Relaxed structures: I4/mcm Mo5Ge3(101) on P42/mnm TaO2(100)

1 cell of Mo5Ge3(101) on 4 of TaO2(100), with [1-1-1] along [01-2]; the film is strained by +3.7% and +0.7% in the plane and −1.5% along its normal. The learned potential PET-MAD placed the film on the substrate, for up to three pairs of terminations. DFT then relaxed up to 6 Å on each side of the interface, with the rest of the substrate held and the rest of the film rigid, and the same atoms of each slab alone.

The interface (18 Ge, 30 Mo, 40 O and 20 Ta atoms), relaxed in r2SCAN+rVV10:
108
Lattice="5.7068 4.948 0 -5.7068 4.948 0 0 0 38.4" pbc="T T F"
O -4.277 5.333 6.88
O -1.423 5.333 6.88
O 1.43 5.333 6.88
O 4.284 5.333 6.88
Ta -2.848 4.895 8.116
Ta 0.005 4.895 8.116
Ta 2.858 4.895 8.116
Ta 0.005 9.843 8.116
O -1.424 3.616 8.809
O 1.429 3.616 8.809
O -1.424 8.564 8.809
O 1.429 8.564 8.809
O -0.004 1.283 9.467
O -2.858 6.231 9.467
O -0.004 6.231 9.467
O 2.849 6.231 9.467
Ta -1.427 2.454 10.493
Ta 1.426 2.454 10.493
Ta -1.427 7.402 10.493
Ta 1.426 7.402 10.493
O -2.858 3.616 11.462
O -0.004 3.616 11.462
O 2.849 3.616 11.462
O -0.004 8.564 11.462
O -4.283 6.051 11.913
O -1.429 6.051 11.913
O 1.424 6.051 11.913
O 4.277 6.051 11.913
Ta 0 0 12.958
Ta -2.853 4.948 12.958
Ta 0 4.948 12.958
Ta 2.853 4.948 12.958
O -4.251 3.822 13.904
O -1.422 3.842 13.935
O 1.382 3.817 13.869
O 4.294 3.869 13.953
O -0.009 1.404 14.332
O 2.866 6.322 14.338
O -2.846 6.408 14.475
O -0.025 6.415 14.466
Ta -1.457 2.477 15.444
Ta 1.256 2.47 15.435
Ta 1.582 7.38 15.434
Ta -1.441 7.47 15.593
O 2.709 3.612 16.006
O 0.158 8.547 16.136
O -2.85 3.633 16.369
O -0.043 3.624 16.378
O 4.365 5.93 16.738
O -1.433 5.933 16.805
O 1.455 6.018 16.909
O -4.338 6.076 16.896
O -1.482 8.305 17.704
Ta 2.975 4.983 17.894
Ta 0.034 9.739 17.893
Ta -2.959 4.991 17.988
Ta -0.023 4.999 18.029
O 1.454 3.79 18.421
O -1.47 3.668 18.632
O 1.607 8.373 18.571
Mo -1.381 7.279 19.456
Mo 3.087 7.062 19.827
Ge 4.261 4.894 20.244
Ge -3.667 6.495 20.204
Mo -1.513 4.827 20.391
Mo -4.536 4.131 20.472
Mo 1.605 4.085 20.464
Ge 0.698 6.484 20.718
Mo -0.218 2.129 21.322
Mo -1.585 7.448 21.979
Ge -2.421 3.209 22.286
Mo 2.729 5.644 22.546
Mo -0.297 4.835 22.612
Ge 5.372 4.793 22.601
Mo -3.308 5.61 22.798
Ge 1.786 3.172 23.006
Mo 0.998 7.488 23.33
Mo -0.45 2.169 24.096
Ge -1.218 6.499 24.488
Mo 3.874 4.071 24.728
Ge -4.851 4.831 24.816
Mo 0.859 4.83 24.814
Mo -2.172 4.077 24.905
Ge 2.961 6.505 25.17
Mo 2.145 2.157 25.571
Mo 0.731 7.492 26.244
Ge -0.09 3.147 26.639
Mo -0.663 0.623 26.93
Ge -3.677 4.83 26.974
Mo 2.005 4.821 26.97
Mo -1.014 5.571 27.039
Ge -1.605 8.075 27.341
Mo -2.428 2.544 27.753
Mo 1.879 2.138 28.433
Ge 1.016 6.555 28.752
Mo 0.471 9.077 28.981
Ge -2.394 4.861 29.121
Mo 3.198 4.812 29.179
Mo 0.167 4.131 29.256
Ge -0.403 1.615 29.722
Mo -1.315 7.135 29.965
Mo -2.72 2.635 30.373
Mo -4.01 5.363 30.926
Ge 2.176 3.051 31.076
Mo 1.237 5.508 31.119
Mo 4.384 4.668 31.224
Ge -1.342 4.824 31.511
Ge 0.676 8.024 31.559

The strained slab of I4/mcm Mo5Ge3(101) alone (18 Ge and 30 Mo atoms), relaxed in r2SCAN+rVV10:
48
Lattice="5.7068 4.948 0 -5.7068 4.948 0 0 0 25.6" pbc="T T F"
Ge 4.772 5.165 6.766
Mo -1.539 7.676 6.814
Ge -3.777 6.526 7.213
Mo 3.075 6.89 7.468
Mo 2.17 4.25 7.741
Mo -1.809 4.862 7.717
Ge 0.526 6.401 7.75
Mo -4.447 4.083 7.969
Mo -0.261 2.126 8.497
Mo -1.556 7.525 9.185
Ge -2.366 3.205 9.69
Mo -0.312 4.851 9.743
Ge 5.336 4.835 9.791
Mo 2.768 5.599 9.808
Mo -3.336 5.594 10.014
Ge 1.761 3.168 10.197
Mo 0.978 7.458 10.553
Mo -0.398 2.154 11.36
Ge -1.206 6.495 11.698
Mo 3.895 4.084 11.966
Mo -2.151 4.091 12.143
Ge -4.831 4.844 12.054
Mo 0.879 4.843 12.053
Ge 2.981 6.519 12.409
Mo 2.165 2.17 12.809
Mo 0.751 7.505 13.482
Ge -0.07 3.16 13.877
Mo -0.643 0.637 14.169
Ge -3.656 4.843 14.212
Mo 2.025 4.835 14.208
Mo -0.994 5.584 14.278
Ge -1.585 8.088 14.579
Mo -2.407 2.557 14.991
Mo 1.899 2.151 15.671
Ge 1.036 6.569 15.991
Mo 0.491 9.09 16.22
Mo 3.218 4.825 16.417
Ge -2.373 4.874 16.36
Mo 0.188 4.144 16.494
Ge -0.382 1.629 16.96
Mo -1.295 7.148 17.204
Mo -2.699 2.648 17.612
Mo -3.99 5.376 18.164
Ge 2.197 3.064 18.314
Mo 1.258 5.521 18.358
Mo 4.405 4.681 18.462
Ge -1.321 4.838 18.75
Ge 0.696 8.037 18.798

The interface (18 Ge, 30 Mo, 40 O and 20 Ta atoms), relaxed in r2SCAN+rVV10:
108
Lattice="5.7068 4.948 0 -5.7068 4.948 0 0 0 38.4" pbc="T T F"
O -4.277 5.333 6.888
O -1.423 5.333 6.888
O 1.43 5.333 6.888
O 4.284 5.333 6.888
Ta -2.848 4.895 8.124
Ta 0.005 4.895 8.124
Ta 2.858 4.895 8.124
Ta 0.005 9.843 8.124
O -1.424 3.616 8.817
O 1.429 3.616 8.817
O -1.424 8.564 8.817
O 1.429 8.564 8.817
O -0.004 1.283 9.474
O -2.858 6.231 9.474
O -0.004 6.231 9.474
O 2.849 6.231 9.474
Ta -1.427 2.454 10.5
Ta 1.426 2.454 10.5
Ta -1.427 7.402 10.5
Ta 1.426 7.402 10.5
O -2.858 3.616 11.47
O -0.004 3.616 11.47
O 2.849 3.616 11.47
O -0.004 8.564 11.47
O -4.283 6.051 11.921
O -1.429 6.051 11.921
O 1.424 6.051 11.921
O 4.277 6.051 11.921
Ta 0 0 12.966
Ta -2.853 4.948 12.966
Ta 0 4.948 12.966
Ta 2.853 4.948 12.966
O -4.245 3.819 13.892
O -1.419 3.84 13.93
O 1.377 3.82 13.884
O 4.288 3.881 13.98
O -0.013 1.39 14.332
O 2.871 6.323 14.333
O -2.843 6.42 14.5
O -0.028 6.425 14.49
Ta 1.277 2.435 15.416
Ta -1.448 2.474 15.43
Ta 1.579 7.358 15.436
Ta -1.426 7.543 15.682
O 2.682 3.641 16.037
O 0.194 8.579 16.106
O -2.844 3.629 16.345
O -0.04 3.588 16.379
O -1.426 5.945 16.802
O 4.363 5.961 16.755
O 1.434 6.029 16.917
O -4.333 6.094 16.927
O -1.432 8.351 17.722
Ta -0.077 4.936 17.938
Ta 2.992 4.931 17.851
Ta 0.031 9.766 17.906
Ta -2.941 4.963 17.976
O 1.463 3.827 18.408
O 1.53 8.377 18.528
O -1.454 3.577 18.587
Mo 3.012 7.235 19.826
Mo -1.489 4.919 20.232
Ge 4.243 5.023 20.177
Ge -3.355 6.709 20.164
Mo 1.631 4.247 20.416
Mo -4.573 4.361 20.375
Ge 0.568 6.663 20.644
Mo -0.13 2.29 21.22
Mo -1.503 7.703 21.908
Ge -2.342 3.385 22.199
Mo -0.255 5.012 22.52
Ge 5.403 4.997 22.507
Mo 2.748 5.846 22.467
Mo -3.239 5.774 22.702
Ge 1.848 3.348 22.915
Mo 1.061 7.669 23.27
Mo -0.385 2.345 23.985
Ge -1.188 6.67 24.366
Mo 3.92 4.214 24.651
Ge -4.816 5.007 24.701
Mo 0.901 5.024 24.717
Mo -2.098 4.233 24.826
Ge 3.012 6.686 25.068
Mo 2.196 2.337 25.469
Mo 0.782 7.672 26.142
Ge -0.039 3.327 26.537
Mo -0.61 0.806 26.806
Ge -3.639 5 26.895
Mo 2.066 5 26.89
Mo -0.965 5.76 26.942
Ge -1.532 8.275 27.278
Mo -2.389 2.729 27.64
Mo 1.98 2.327 28.34
Ge 1.099 6.707 28.676
Mo 0.541 9.235 28.901
Ge -2.359 5.006 29.063
Ge -0.424 1.72 29.222
Mo 0.214 4.26 29.211
Mo 3.215 5.011 29.152
Mo -1.2 7.262 29.869
Mo -2.59 2.798 30.451
Mo -4.001 5.712 30.866
Ge 2.432 3.365 31.099
Mo 1.141 5.682 31.101
Mo 4.551 5.143 31.182
Mo -0.095 2.873 31.43
Ge 0.727 8.29 31.419
Ge -1.435 5.109 31.593

The strained slab of I4/mcm Mo5Ge3(101) alone (18 Ge and 30 Mo atoms), relaxed in r2SCAN+rVV10:
48
Lattice="5.7068 4.948 0 -5.7068 4.948 0 0 0 25.6" pbc="T T F"
Mo -2.444 2.37 7.054
Ge 4.308 4.902 7.076
Ge -3.338 6.636 7.06
Mo -1.521 4.771 7.316
Mo 1.654 4.232 7.503
Ge 0.704 6.694 7.483
Mo -4.403 4.322 7.759
Mo -0.058 2.216 8.125
Mo -1.45 7.642 8.791
Ge -2.244 3.357 9.37
Mo -0.192 5.026 9.4
Mo 2.728 5.799 9.372
Ge 5.296 4.971 9.52
Mo -3.289 5.715 9.68
Ge 1.894 3.299 9.908
Mo 1.056 7.648 10.254
Mo -0.313 2.307 10.988
Ge -1.16 6.634 11.31
Mo 3.917 4.156 11.649
Ge -4.821 4.966 11.694
Mo 0.923 4.992 11.695
Mo -2.072 4.24 11.85
Ge 3.034 6.659 12.058
Mo 2.218 2.31 12.459
Mo 0.804 7.645 13.132
Ge -0.016 3.301 13.527
Mo -0.588 0.779 13.796
Ge -3.617 4.974 13.885
Mo 2.088 4.973 13.881
Mo -0.943 5.733 13.932
Ge -1.509 8.249 14.268
Mo -2.367 2.702 14.631
Mo 2.002 2.3 15.33
Ge 1.122 6.681 15.666
Mo 0.564 9.208 15.891
Ge -2.337 4.98 16.053
Mo 3.238 4.984 16.142
Ge -0.402 1.694 16.212
Mo 0.237 4.234 16.201
Mo -1.177 7.235 16.859
Mo -2.567 2.771 17.441
Mo -3.978 5.686 17.857
Ge 2.454 3.338 18.089
Mo 1.164 5.655 18.091
Mo 4.573 5.116 18.173
Mo -0.072 2.847 18.421
Ge 0.749 8.264 18.409
Ge -1.412 5.082 18.583

The interface (18 Ge, 30 Mo, 40 O and 20 Ta atoms), relaxed in r2SCAN+rVV10:
108
Lattice="5.7068 4.948 0 -5.7068 4.948 0 0 0 38.4" pbc="T T F"
O -4.277 5.333 6.645
O -1.423 5.333 6.645
O 1.43 5.333 6.645
O 4.284 5.333 6.645
Ta -2.848 4.895 7.881
Ta 0.005 4.895 7.881
Ta 2.858 4.895 7.881
Ta 0.005 9.843 7.881
O -1.424 3.616 8.574
O 1.429 3.616 8.574
O -1.424 8.564 8.574
O 1.429 8.564 8.574
O -0.004 1.283 9.232
O -2.858 6.231 9.232
O -0.004 6.231 9.232
O 2.849 6.231 9.232
Ta -1.427 2.454 10.258
Ta 1.426 2.454 10.258
Ta -1.427 7.402 10.258
Ta 1.426 7.402 10.258
O -2.858 3.616 11.227
O -0.004 3.616 11.227
O 2.849 3.616 11.227
O -0.004 8.564 11.227
O -4.283 6.051 11.678
O -1.429 6.051 11.678
O 1.424 6.051 11.678
O 4.277 6.051 11.678
Ta 0 0 12.723
Ta -2.853 4.948 12.723
Ta 0 4.948 12.723
Ta 2.853 4.948 12.723
O -4.24 3.806 13.63
O -1.43 3.831 13.675
O 1.387 3.817 13.651
O 4.28 3.874 13.72
O -0.018 1.371 14.109
O 2.87 6.329 14.104
O -2.834 6.407 14.251
O -0.035 6.416 14.255
Ta 1.265 2.433 15.184
Ta -1.42 2.492 15.187
Ta 1.578 7.388 15.188
Ta -1.402 7.485 15.43
O 2.712 3.612 15.811
O 0.17 8.585 15.825
O -2.851 3.623 16.101
O -0.022 3.632 16.108
O -1.447 5.94 16.599
O 4.274 6.016 16.557
O 1.5 6.033 16.657
O -4.314 6.084 16.702
Ta 2.989 4.809 17.544
O -1.383 8.344 17.502
Ta 0.011 5.014 17.729
Ta -0.031 9.868 17.731
Ta -2.971 4.903 17.763
O 1.427 3.738 18.119
O 1.385 8.472 18.222
O -1.413 3.77 18.285
Ge 4.164 5.284 19.897
Ge -3.296 6.752 19.912
Mo -1.432 5.002 19.994
Mo 1.661 4.305 20.087
Mo -4.561 4.45 20.109
Ge 0.68 6.712 20.338
Mo -0.049 2.265 20.992
Mo -1.416 7.708 21.583
Ge -2.319 3.35 21.72
Mo -0.193 5.016 22.218
Ge 5.448 4.98 22.208
Mo 2.812 5.813 22.195
Mo -3.182 5.758 22.417
Ge 1.927 3.334 22.605
Mo 1.151 7.658 22.956
Mo -0.314 2.349 23.674
Ge -1.114 6.672 24.058
Mo 3.986 4.217 24.332
Ge -4.752 5.014 24.4
Mo 0.986 5.028 24.405
Mo -2.029 4.228 24.489
Ge 3.087 6.68 24.772
Mo 2.269 2.355 25.159
Mo 0.855 7.69 25.832
Ge 0.034 3.345 26.227
Mo -0.537 0.824 26.496
Ge -3.566 5.019 26.585
Mo 2.139 5.018 26.58
Mo -0.879 5.778 26.671
Ge -1.474 8.312 26.904
Mo -2.308 2.746 27.306
Mo 2.066 2.344 28.025
Ge 1.24 6.712 28.408
Mo 0.633 9.243 28.614
Ge -2.322 4.996 28.819
Mo 3.336 5.019 28.829
Ge -0.32 1.736 28.924
Mo 0.236 4.299 28.877
Mo -1.106 7.275 29.442
Mo -2.474 2.744 30.133
Mo -3.932 5.803 30.62
Ge 2.458 3.481 30.767
Mo 4.779 4.98 30.88
Mo 0.985 5.706 30.852
Mo -0.015 2.891 31.142
Ge 1.082 8.332 31.401
Ge -1.602 4.795 31.646
Mo -1.168 7.266 31.822

The strained slab of I4/mcm Mo5Ge3(101) alone (18 Ge and 30 Mo atoms), relaxed in r2SCAN+rVV10:
48
Lattice="5.7068 4.948 0 -5.7068 4.948 0 0 0 25.6" pbc="T T F"
Ge -3.455 6.777 6.68
Ge 4.251 5.021 6.854
Mo -1.389 5.229 7.127
Ge 0.918 6.808 7.175
Mo 1.711 4.307 7.255
Mo -4.435 4.463 7.439
Mo 0.015 2.183 8.009
Mo -1.381 7.532 8.38
Ge -2.259 3.287 8.563
Mo -0.175 5.027 9.122
Mo 2.777 5.76 9.129
Ge 5.295 4.915 9.211
Mo -3.229 5.683 9.352
Ge 1.987 3.26 9.591
Mo 1.191 7.673 9.866
Mo -0.277 2.334 10.626
Ge -1.064 6.665 11.008
Mo 4.001 4.186 11.332
Mo -1.992 4.242 11.44
Ge -4.74 4.984 11.365
Mo 1.017 4.987 11.375
Ge 3.092 6.676 11.719
Mo 2.286 2.335 12.128
Mo 0.872 7.67 12.801
Ge 0.052 3.325 13.195
Mo -0.52 0.804 13.465
Mo 2.156 4.998 13.549
Ge -3.549 4.999 13.554
Mo -0.861 5.758 13.64
Ge -1.457 8.292 13.872
Mo -2.29 2.726 14.275
Mo 2.083 2.324 14.993
Ge 1.257 6.692 15.377
Mo 0.65 9.223 15.582
Mo 0.253 4.279 15.846
Ge -2.305 4.976 15.788
Mo 3.353 4.999 15.798
Ge -0.302 1.716 15.893
Mo -1.089 7.255 16.411
Mo -2.457 2.724 17.102
Mo -3.914 5.783 17.589
Ge 2.475 3.461 17.736
Mo 4.796 4.96 17.849
Mo 1.002 5.686 17.821
Mo 0.002 2.871 18.111
Ge 1.099 8.312 18.37
Ge -1.584 4.775 18.615
Mo -1.151 7.246 18.791
